Relaxed structures: Fm-3m Pt(110) on I-4 Hg2GeSe4(001)

6 cells of Pt(110) on 2 of Hg2GeSe4(001), with [1-10] along [010]; the film is strained by +2.9% and −3.0% in the plane and +0.5% along its normal. The learned potential PET-MAD placed the film on the substrate, for up to three pairs of terminations. DFT then relaxed up to 6 Å on each side of the interface, with the rest of the substrate held and the rest of the film rigid, and the same atoms of each slab alone.

The interface (Ge8Hg16Pt54Se32), relaxed in r2SCAN+rVV10:
110
Lattice="0 5.7278 0 -11.4556 0 0 0 0 48" pbc="T T F"
Hg -2.869 0 7.39
Se -10.265 1.366 7.515
Se -6.923 4.375 7.511
Se -4.727 1.613 7.64
Se -1.006 4.122 7.643
Hg -8.589 2.868 8.873
Ge -11.277 0.021 9.079
Ge -5.908 5.713 9.077
Hg -2.868 2.866 9.381
Se -1.426 1.017 10.597
Se -7.272 1.161 10.6
Se -9.914 4.573 10.598
Se -4.305 4.714 10.595
Hg -5.728 2.864 11.931
Hg 0 2.864 11.931
Se -9.679 1.368 13.27
Se -3.952 1.368 13.27
Se -7.504 4.359 13.27
Se -1.776 4.359 13.27
Hg -5.728 0 14.764
Hg 0 0 14.764
Ge -8.592 2.864 14.764
Ge -2.864 2.864 14.764
Se -7.096 1.776 16.258
Se -1.368 1.776 16.258
Se -10.087 3.952 16.258
Se -4.359 3.952 16.258
Hg -8.592 0 17.597
Hg -2.864 0 17.597
Se -10.368 1.496 18.936
Se -4.64 1.496 18.936
Se -6.815 4.232 18.936
Se -1.088 4.232 18.936
Ge -5.728 0 20.43
Ge 0 0 20.43
Hg -8.592 2.864 20.43
Hg -2.864 2.864 20.43
Se -7.223 1.088 21.923
Se -1.496 1.088 21.923
Se -9.96 4.64 21.923
Se -4.232 4.64 21.923
Hg -5.732 2.845 23.113
Hg -0.012 2.829 23.333
Se -3.8 1.592 24.481
Se -7.392 4.276 24.578
Se -9.555 1.459 24.653
Se -1.608 4.432 24.794
Hg -5.581 0.114 25.58
Ge -3.077 3.14 26.188
Ge -8.547 3.012 26.329
Hg -10.925 5.592 26.252
Se -7.19 1.28 27.409
Se -1.96 1.409 27.497
Se -11.174 2.647 27.716
Se -4.445 4.486 27.859
Hg -8.803 4.783 28.424
Pt -0.068 4.743 28.747
Pt -10.31 1.488 29.589
Pt -6.331 4.383 29.564
Pt -2.703 4.479 29.59
Pt -6.477 1.605 29.665
Pt -2.643 1.621 29.731
Pt -8.468 3.041 30.833
Pt -8.385 0.132 30.927
Pt -0.668 3.083 30.902
Pt -4.57 0.151 31.009
Pt -0.745 0.167 31.009
Pt -4.546 3.01 31.022
Pt -10.262 1.579 32.335
Pt -10.264 4.454 32.276
Pt -6.463 1.584 32.361
Pt -2.646 1.59 32.392
Pt -6.497 4.426 32.359
Pt -2.616 4.431 32.38
Pt -8.371 0.148 33.735
Pt -8.377 3.017 33.71
Pt -0.698 3.012 33.727
Pt -4.546 0.135 33.769
Pt -0.71 0.146 33.755
Pt -4.55 3.009 33.784
Pt -10.268 1.586 35.148
Pt -6.45 1.586 35.148
Pt -2.631 1.586 35.148
Pt -10.268 4.45 35.148
Pt -6.45 4.45 35.148
Pt -2.631 4.45 35.148
Pt -8.359 0.154 36.514
Pt -4.541 0.154 36.514
Pt -0.722 0.154 36.514
Pt -8.359 3.018 36.514
Pt -4.541 3.018 36.514
Pt -0.722 3.018 36.514
Pt -10.268 1.587 37.911
Pt -6.449 1.587 37.911
Pt -2.631 1.587 37.911
Pt -10.268 4.451 37.911
Pt -6.449 4.451 37.911
Pt -2.631 4.451 37.911
Pt -8.355 0.155 39.394
Pt -4.537 0.155 39.394
Pt -0.718 0.155 39.394
Pt -8.355 3.019 39.394
Pt -4.537 3.019 39.394
Pt -0.718 3.019 39.394
Pt -10.263 1.587 40.602
Pt -6.444 1.587 40.602
Pt -2.626 1.587 40.602
Pt -10.263 4.45 40.602
Pt -6.444 4.45 40.602
Pt -2.626 4.45 40.602

The strained slab of Fm-3m Pt(110) alone (Pt54), relaxed in r2SCAN+rVV10:
54
Lattice="0 5.7278 0 -11.4556 0 0 0 0 24" pbc="T T F"
Pt -10.252 1.584 6.584
Pt -6.434 1.584 6.584
Pt -2.615 1.584 6.584
Pt -10.252 4.448 6.584
Pt -6.434 4.448 6.584
Pt -2.615 4.448 6.584
Pt -8.343 0.151 7.774
Pt -4.525 0.151 7.774
Pt -0.706 0.151 7.774
Pt -8.343 3.015 7.774
Pt -4.525 3.015 7.774
Pt -0.706 3.015 7.774
Pt -10.253 1.583 9.269
Pt -6.434 1.583 9.269
Pt -2.616 1.583 9.269
Pt -10.253 4.447 9.269
Pt -6.434 4.447 9.269
Pt -2.616 4.447 9.269
Pt -8.344 0.151 10.614
Pt -4.525 0.151 10.614
Pt -0.707 0.151 10.614
Pt -8.344 3.015 10.614
Pt -4.525 3.015 10.614
Pt -0.707 3.015 10.614
Pt -10.254 1.583 12.009
Pt -6.435 1.583 12.009
Pt -2.616 1.583 12.009
Pt -10.254 4.447 12.009
Pt -6.435 4.447 12.009
Pt -2.616 4.447 12.009
Pt -8.345 0.151 13.375
Pt -4.526 0.151 13.375
Pt -0.707 0.151 13.375
Pt -8.345 3.015 13.375
Pt -4.526 3.015 13.375
Pt -0.707 3.015 13.375
Pt -10.253 1.584 14.772
Pt -6.435 1.584 14.772
Pt -2.616 1.584 14.772
Pt -10.253 4.448 14.772
Pt -6.435 4.448 14.772
Pt -2.616 4.448 14.772
Pt -8.34 0.152 16.255
Pt -4.522 0.152 16.255
Pt -0.703 0.152 16.255
Pt -8.34 3.016 16.255
Pt -4.522 3.016 16.255
Pt -0.703 3.016 16.255
Pt -10.248 1.584 17.463
Pt -6.429 1.584 17.463
Pt -2.611 1.584 17.463
Pt -10.248 4.447 17.463
Pt -6.429 4.447 17.463
Pt -2.611 4.447 17.463
